Relaxed structures: P63/mmc BN(0001) on R-3m YOF(0001)

7 cells of BN(0001) on 3 of YOF(0001), with [5-4-10] along [10-10]; the film is strained by −0.9% and −0.9% in the plane and −0.4% along its normal. The learned potential PET-MAD placed the film on the substrate, for up to three pairs of terminations. DFT then relaxed up to 6 Å on each side of the interface, with the rest of the substrate held and the rest of the film rigid, and the same atoms of each slab alone.

The interface (42 B, 18 F, 42 N, 18 O and 18 Y atoms), relaxed in r2SCAN+rVV10:
138
Lattice="0 6.5576 0 -5.6791 -3.2788 0 0 0 50.4" pbc="T T F"
F -3.784 -2.182 6.796
F -5.676 1.097 6.796
F -1.891 1.097 6.796
Y -1.893 -1.093 7.858
Y -3.786 2.186 7.858
Y 0 2.185 7.858
O -3.784 0 8.429
O -5.678 3.279 8.429
O -1.892 3.279 8.429
O -1.893 -1.092 10.114
O -3.786 2.186 10.114
O 0.001 2.186 10.114
Y -3.787 0.001 10.677
Y -0.001 0.001 10.677
Y -1.894 3.279 10.677
F -3.786 -2.186 11.736
F -1.893 1.093 11.736
F 0 4.372 11.736
F -3.786 0 13.093
F 0 0 13.093
F -1.893 3.279 13.093
Y -3.786 -2.186 14.139
Y -1.893 1.093 14.139
Y 0 4.372 14.139
O -1.893 -1.093 14.695
O -3.786 2.186 14.695
O 0 2.186 14.695
O -3.786 -2.186 16.412
O -1.893 1.093 16.412
O 0 4.372 16.412
Y -1.893 -1.093 16.967
Y -3.786 2.186 16.967
Y 0 2.186 16.967
F -3.786 0 18.014
F 0 0 18.014
F -1.893 3.279 18.014
F -1.894 -1.093 19.379
F -3.786 2.186 19.379
F -0.001 2.186 19.379
Y -3.786 -0.001 20.427
Y 0 0.001 20.427
Y -1.895 3.279 20.428
O -3.787 -2.186 20.99
O -1.894 1.093 20.99
O -0.001 4.372 20.987
O -3.788 0 22.674
O -1.893 3.281 22.675
O 0 6.557 22.674
Y -3.787 -2.185 23.244
Y -1.894 1.093 23.24
Y 0 4.372 23.235
F -1.895 -1.088 24.284
F -3.784 2.186 24.284
F -0.003 2.183 24.282
N -4.052 -2.025 27.034
B -5.407 -1.553 27.075
B -2.968 -1.088 27.107
N -5.675 -0.149 27.145
N -3.242 0.317 27.108
B -4.594 0.787 27.138
N -0.809 0.786 27.096
B -2.161 1.256 27.121
N -4.867 2.192 27.142
N -2.43 2.66 27.126
B -3.784 3.125 27.093
B -0.54 5.938 27.148
B -1.349 3.598 27.163
N -1.62 5.001 27.191
B -4.09 -2.011 30.405
N -5.442 -1.543 30.404
N -3.008 -1.075 30.404
B -3.278 0.331 30.404
N -4.63 0.799 30.405
B -0.844 0.799 30.405
N -2.197 1.267 30.402
B -4.901 2.204 30.404
B -2.467 2.673 30.404
N -3.819 3.141 30.403
B -0.033 3.141 30.405
N -1.385 3.609 30.406
B -1.656 5.014 30.404
N -0.574 5.951 30.406
N -4.096 -2.013 33.64
B -5.448 -1.545 33.64
B -3.014 -1.077 33.64
N -3.285 0.329 33.64
B -4.637 0.797 33.64
N -0.851 0.797 33.64
B -2.203 1.265 33.64
N -4.907 2.202 33.64
N -2.474 2.671 33.64
B -3.826 3.139 33.64
N -0.04 3.139 33.64
B -1.392 3.607 33.64
N -1.662 5.013 33.64
B -0.581 5.949 33.64
B -4.096 -2.013 36.865
N -5.448 -1.545 36.865
N -3.014 -1.077 36.865
B -3.285 0.329 36.865
N -4.637 0.797 36.865
B -0.851 0.797 36.865
N -2.203 1.265 36.865
B -4.907 2.202 36.865
B -2.474 2.671 36.865
N -3.826 3.139 36.865
B -0.04 3.139 36.865
N -1.392 3.607 36.865
B -1.662 5.013 36.865
N -0.581 5.949 36.865
N -4.091 -2.013 40.194
B -5.444 -1.545 40.193
B -3.01 -1.077 40.193
N -3.28 0.329 40.194
B -4.632 0.797 40.193
N -0.846 0.797 40.194
B -2.198 1.265 40.193
N -4.903 2.202 40.194
N -2.469 2.671 40.194
B -3.821 3.139 40.193
N -0.035 3.139 40.194
B -1.387 3.607 40.193
N -1.657 5.013 40.194
B -0.576 5.949 40.193
B -4.097 -2.027 43.516
N -5.449 -1.559 43.514
N -3.015 -1.09 43.514
B -3.286 0.315 43.516
N -4.638 0.783 43.514
B -0.852 0.783 43.516
N -2.204 1.252 43.514
B -4.909 2.188 43.516
B -2.475 2.657 43.516
N -3.827 3.125 43.514
B -0.041 3.125 43.516
N -1.393 3.594 43.514
B -1.664 4.999 43.516
N -0.582 5.936 43.514

The strained slab of P63/mmc BN(0001) alone (42 B and 42 N atoms), relaxed in r2SCAN+rVV10:
84
Lattice="0 6.5576 0 -5.6791 -3.2788 0 0 0 30.24" pbc="T T F"
N -4.11 -1.976 6.862
B -5.462 -1.508 6.861
B -3.027 -1.039 6.861
N -3.298 0.366 6.862
B -4.65 0.834 6.86
N -0.865 0.834 6.862
B -2.217 1.304 6.86
N -4.921 2.239 6.862
N -2.487 2.709 6.862
B -3.84 3.177 6.861
N -0.053 3.176 6.862
B -1.405 3.645 6.86
N -1.675 5.05 6.862
B -0.594 5.987 6.861
B -4.125 -1.991 10.174
N -5.478 -1.523 10.174
N -3.044 -1.054 10.174
B -3.314 0.351 10.174
N -4.667 0.819 10.174
B -0.88 0.819 10.174
N -2.232 1.288 10.174
B -4.937 2.224 10.174
B -2.503 2.693 10.174
N -3.855 3.161 10.174
B -0.069 3.161 10.174
N -1.421 3.63 10.174
B -1.692 5.035 10.174
N -0.61 5.971 10.174
N -4.121 -1.983 13.504
B -5.473 -1.514 13.504
B -3.039 -1.046 13.504
N -3.309 0.359 13.504
B -4.662 0.828 13.504
N -0.876 0.828 13.504
B -2.228 1.296 13.504
N -4.932 2.233 13.504
N -2.498 2.701 13.504
B -3.85 3.17 13.504
N -0.064 3.17 13.504
B -1.416 3.638 13.504
N -1.687 5.043 13.504
B -0.605 5.98 13.504
B -4.121 -1.983 16.729
N -5.473 -1.514 16.729
N -3.039 -1.046 16.729
B -3.309 0.359 16.729
N -4.662 0.828 16.729
B -0.876 0.828 16.729
N -2.228 1.296 16.729
B -4.932 2.233 16.729
B -2.498 2.701 16.729
N -3.85 3.17 16.729
B -0.064 3.17 16.729
N -1.416 3.638 16.729
B -1.687 5.043 16.729
N -0.605 5.98 16.729
N -4.116 -1.983 20.058
B -5.468 -1.514 20.057
B -3.034 -1.046 20.057
N -3.305 0.36 20.058
B -4.657 0.828 20.057
N -0.871 0.828 20.058
B -2.223 1.296 20.057
N -4.927 2.233 20.058
N -2.493 2.702 20.058
B -3.845 3.17 20.057
N -0.059 3.17 20.058
B -1.411 3.638 20.057
N -1.682 5.044 20.058
B -0.6 5.98 20.057
B -4.122 -1.996 23.38
N -5.474 -1.528 23.378
N -3.04 -1.059 23.378
B -3.311 0.346 23.38
N -4.663 0.814 23.378
B -0.877 0.814 23.38
N -2.229 1.283 23.378
B -4.933 2.219 23.38
B -2.499 2.688 23.38
N -3.851 3.156 23.378
B -0.066 3.156 23.38
N -1.417 3.625 23.378
B -1.688 5.03 23.38
N -0.606 5.967 23.378
